Relaxed structures: β-Al0.25Ga1.75O3/β-AlIn0.5Ga0.5O3 on β-Al1.25In0.5Ga0.25O3(010)

Each layer is strained to the substrate's lattice, and an alloy is one ordered cell. In a superlattice, the layers' middles were held while the interfaces relaxed.

Bulk beta-AlIn0.5Ga0.5O3, strained in its (010) plane (AlIn0.5Ga0.5O3), relaxed in r2SCAN:
{"group": "P2/m", "cell": {"a": 5.796, "b": 3.088, "c": 12.339, "beta": 102.99}, "sites": [["Al", "2m", 0.2111, 0, 0.9174], ["Al", "2n", 0.2939, 0.5, 0.1432], ["Ga", "2n", 0.2018, 0.5, 0.4038], ["In", "2m", 0.331, 0, 0.6676], ["O", "2m", 0.0984, 0, 0.145], ["O", "2m", 0.2576, 0, 0.4876], ["O", "2m", 0.4548, 0, 0.8474], ["O", "2n", 0.0981, 0.5, 0.6753], ["O", "2n", 0.2504, 0.5, 0.9908], ["O", "2n", 0.4008, 0.5, 0.306]]}

A superlattice of the two layers (18 Al, 31 Ga, 7 In and 84 O atoms), relaxed in r2SCAN:
140
Lattice="5.796 0 0 -2.7729 12.0234 0 0 0 21.3084" pbc="T T T"
In -0.004 7.968 0.026
Al 2.97 4.027 0.053
Ga 1.396 1.875 1.444
Ga 1.699 10.185 1.446
O -1.269 11.963 1.418
O 4.307 0.09 1.471
O 1.637 3.899 1.485
O 4.148 4.035 1.525
Ga 0.007 4.841 1.508
Ga 2.947 6.99 1.522
O -1.317 7.978 1.64
O 1.472 8.14 1.573
Ga 4.373 1.106 2.994
O 0.195 1.986 2.971
O 2.81 2.138 2.998
Al 3 4.069 3.023
O 0.095 5.941 2.984
O 2.876 5.94 3.017
Ga 0.003 7.918 3.038
O 0.24 9.944 2.992
O 2.852 10.125 2.989
Ga -1.316 10.972 2.975
O 4.304 0.052 4.5
Ga 1.411 1.942 4.5
O 1.655 3.947 4.5
O 4.176 4.064 4.5
Ga 0.027 4.892 4.5
Ga 2.967 7.036 4.5
O -1.23 7.951 4.5
O 1.408 8.08 4.5
Ga 1.635 10.11 4.5
O -1.264 12.016 4.5
Ga 4.373 1.108 6.001
O 0.184 2.005 6.001
O 2.819 2.156 6.001
Al 3.015 4.102 6.001
O 0.1 5.95 6.001
O 2.907 5.975 6.001
Ga -0.005 7.895 6.001
O 0.23 9.928 6.001
O 2.855 10.068 6.001
Ga -1.334 10.957 6.001
O 4.312 0.072 7.515
Ga 1.401 1.904 7.528
O 1.644 3.929 7.5
O 4.181 4.054 7.47
Ga 0.023 4.902 7.505
Ga 2.964 7.026 7.505
O -1.24 7.949 7.475
O 1.417 8.091 7.493
Ga 1.644 10.147 7.517
O -1.256 12.001 7.507
Al 2.991 4.039 8.928
Ga 0.013 7.956 8.94
Ga 4.376 1.1 9.046
O 2.796 2.096 9.03
O 2.883 5.946 9.006
O 0.12 5.985 8.998
O 0.243 9.97 8.999
O 2.852 10.136 9.031
Ga -1.319 10.987 9.045
O 0.234 1.891 9.084
O 4.247 3.996 10.296
O 1.569 3.797 10.395
Ga 0.045 4.859 10.448
Ga 2.971 7.087 10.448
O -1.27 8.021 10.36
O 1.468 8.175 10.423
O 4.314 0.102 10.589
Al 1.381 1.827 10.576
Ga 1.693 10.207 10.575
O -1.271 11.983 10.593
O 2.759 1.895 12.036
In 3.002 4.06 11.98
O 0.105 5.803 12.039
In 0.029 7.951 11.993
Al 4.364 1.041 12.087
O 0.177 1.825 12.07
O 2.895 6.185 12.057
O 0.263 10.133 12.095
O 2.894 10.219 12.127
Al -1.311 11.027 12.092
O 4.321 0.108 13.591
Al 1.32 1.76 13.612
O 1.504 3.693 13.575
O 4.324 3.885 13.571
Ga 0.055 4.833 13.597
Ga 2.966 7.182 13.597
O -1.295 8.108 13.576
O 1.524 8.328 13.578
Al 1.699 10.276 13.616
O -1.286 11.943 13.604
Al 4.344 0.993 15.133
O 0.169 1.743 15.133
O 2.737 1.835 15.133
In 2.956 3.997 15.133
O 0.141 5.863 15.133
O 2.882 6.161 15.133
In 0.067 8.027 15.133
O 0.286 10.188 15.133
O 2.855 10.28 15.133
Al -1.321 11.031 15.133
O 4.319 0.111 16.677
Al 1.306 1.722 16.677
O 1.475 3.679 16.677
O 4.327 3.904 16.677
Ga 0.05 4.855 16.677
Ga 2.973 7.169 16.677
O -1.304 8.12 16.677
O 1.549 8.344 16.677
Al 1.717 10.302 16.677
O -1.296 11.912 16.677
Al 4.357 1.017 18.196
O 0.169 1.803 18.212
O 2.748 1.867 18.228
O 2.833 6.151 18.195
In 0.051 7.97 18.237
O 0.282 10.157 18.22
O 2.865 10.266 18.199
Al -1.313 11.021 18.213
In 2.983 4.03 18.269
O 0.071 5.802 18.252
O 4.315 0.074 19.688
Al 1.373 1.808 19.711
Al 1.697 10.247 19.706
O -1.273 11.97 19.728
Ga 0.018 4.791 19.812
Ga 2.934 7.073 19.791
O -1.352 8.051 19.766
O 1.525 8.281 19.771
O 1.558 3.765 19.866
O 4.202 3.971 19.971
Ga 4.364 1.082 21.228
O 0.217 1.888 21.196
O 0.257 10.129 21.22
O 2.888 10.22 21.194
Al -1.318 11.026 21.223
O 2.782 2.079 21.253
O 0.098 5.857 21.289
O 2.867 5.969 21.276
